Relaxed surfaces of Ca5Al2Sb6 (Pbam)

Miller indices refer to the conventional cell with roughly a = 12.1 Å, b = 14.1 Å, c = 4.5 Å. A slab's termination, or an adsorbate's site, needn't be the most stable one. Unless it was free, the lattice is the bulk crystal's, which may come from another functional.

A (110) slab (4 Al, 10 Ca and 12 Sb atoms), relaxed in r2SCAN+rVV10:
26
Lattice="4.4558 0 0 0 18.4741 0 0 0 23.3718" pbc="T T F"
Sb 2.228 12.177 7.942
Al 2.228 0.5 8.116
Sb 2.228 3.098 8.085
Sb 0 17.566 8.452
Ca 0 5.452 8.596
Ca 0 9.939 8.584
Ca 0 14.311 8.906
Sb 2.228 7.666 9.247
Ca 0 1.995 10.194
Al 2.228 12.171 10.627
Sb 2.228 14.839 11.197
Sb 0 10.971 11.634
Sb 0 4.705 11.738
Ca 0 7.838 11.686
Ca 0 17.075 11.686
Sb 2.228 0.836 12.175
Al 2.228 3.505 12.745
Ca 0 13.68 13.178
Sb 2.228 8.009 14.125
Ca 0 1.364 14.466
Ca 0 5.736 14.788
Ca 0 10.223 14.776
Sb 0 16.583 14.92
Sb 2.228 12.578 15.287
Al 2.228 15.176 15.256
Sb 2.228 3.499 15.429

A (110) slab with H added as an adsorbate (8 Al, 20 Ca, 1 H and 24 Sb atoms), relaxed in r2SCAN+rVV10 with the first 28 atoms held:
53
Lattice="8.9116 0 0 0 18.4741 0 0 0 23.3718" pbc="T T F"
Sb 2.228 12.177 6.692
Sb 6.684 12.177 6.692
Sb 2.228 3.098 6.835
Sb 6.684 3.098 6.835
Al 2.228 0.5 6.866
Al 6.684 0.5 6.866
Sb 0 17.566 7.202
Sb 4.456 17.566 7.202
Ca 0 5.452 7.346
Ca 4.456 5.452 7.346
Ca 0 9.939 7.334
Ca 4.456 9.939 7.334
Ca 0 14.311 7.656
Ca 4.456 14.311 7.656
Sb 2.228 7.666 7.997
Sb 6.684 7.666 7.997
Ca 0 1.995 8.944
Ca 4.456 1.995 8.944
Al 2.228 12.171 9.377
Al 6.684 12.171 9.377
Sb 2.228 14.839 9.947
Sb 6.684 14.839 9.947
Ca 0 7.838 10.436
Ca 4.456 7.838 10.436
Sb 0 10.971 10.384
Sb 4.456 10.971 10.384
Ca 0 17.075 10.436
Ca 4.456 17.075 10.436
Sb 0.003 4.704 10.505
Sb 4.452 4.704 10.505
Sb 2.228 0.833 10.914
Sb 6.684 0.84 10.925
Al 2.228 3.493 11.512
Al 6.684 3.499 11.51
Ca 4.468 13.685 11.935
Ca 8.9 13.685 11.935
Sb 6.684 8.01 12.913
Sb 2.228 8.168 12.856
Ca 0.019 1.364 13.22
Ca 4.436 1.364 13.22
Ca 4.499 5.707 13.525
Ca 8.869 5.707 13.525
Ca 4.555 10.302 13.548
Ca 8.812 10.302 13.548
Sb 0.01 16.602 13.671
Sb 4.446 16.602 13.671
H 2.228 6.822 13.987
Sb 2.228 12.574 14.023
Al 2.228 15.176 13.991
Al 6.684 15.222 14.016
Sb 6.684 12.637 14.098
Sb 2.228 3.517 14.208
Sb 6.684 3.469 14.206

A (110) slab with H added as an adsorbate (8 Al, 20 Ca, 1 H and 24 Sb atoms), relaxed in r2SCAN+rVV10 with the first 28 atoms held:
53
Lattice="8.9116 0 0 0 18.4741 0 0 0 23.3718" pbc="T T F"
Sb 2.228 12.177 6.692
Sb 6.684 12.177 6.692
Sb 2.228 3.098 6.835
Sb 6.684 3.098 6.835
Al 2.228 0.5 6.866
Al 6.684 0.5 6.866
Sb 0 17.566 7.202
Sb 4.456 17.566 7.202
Ca 0 5.452 7.346
Ca 4.456 5.452 7.346
Ca 0 9.939 7.334
Ca 4.456 9.939 7.334
Ca 0 14.311 7.656
Ca 4.456 14.311 7.656
Sb 2.228 7.666 7.997
Sb 6.684 7.666 7.997
Ca 0 1.995 8.944
Ca 4.456 1.995 8.944
Al 2.228 12.171 9.377
Al 6.684 12.171 9.377
Sb 2.228 14.839 9.947
Sb 6.684 14.839 9.947
Ca 0 7.838 10.436
Ca 4.456 7.838 10.436
Sb 0 10.971 10.384
Sb 4.456 10.971 10.384
Ca 0 17.075 10.436
Ca 4.456 17.075 10.436
Sb 0.005 4.7 10.498
Sb 4.451 4.7 10.499
Sb 2.228 0.829 10.914
Sb 6.684 0.837 10.902
Al 2.228 3.505 11.506
Al 6.684 3.507 11.49
Ca 4.608 13.63 11.899
Ca 8.759 13.63 11.9
Sb 2.228 8.032 12.897
Sb 6.684 7.982 12.878
Al 2.228 15.318 13.097
Ca 0.007 1.39 13.183
Ca 4.448 1.391 13.182
Ca 0.003 5.736 13.545
Ca 4.453 5.736 13.546
Ca 4.507 10.208 13.497
Ca 8.861 10.208 13.497
Sb 4.485 16.615 13.628
Sb 8.88 16.612 13.627
Sb 2.228 12.646 13.867
Al 6.681 15.151 13.936
Sb 6.684 12.571 14.132
Sb 2.228 3.503 14.194
Sb 6.684 3.489 14.179
H 2.226 13.199 15.48
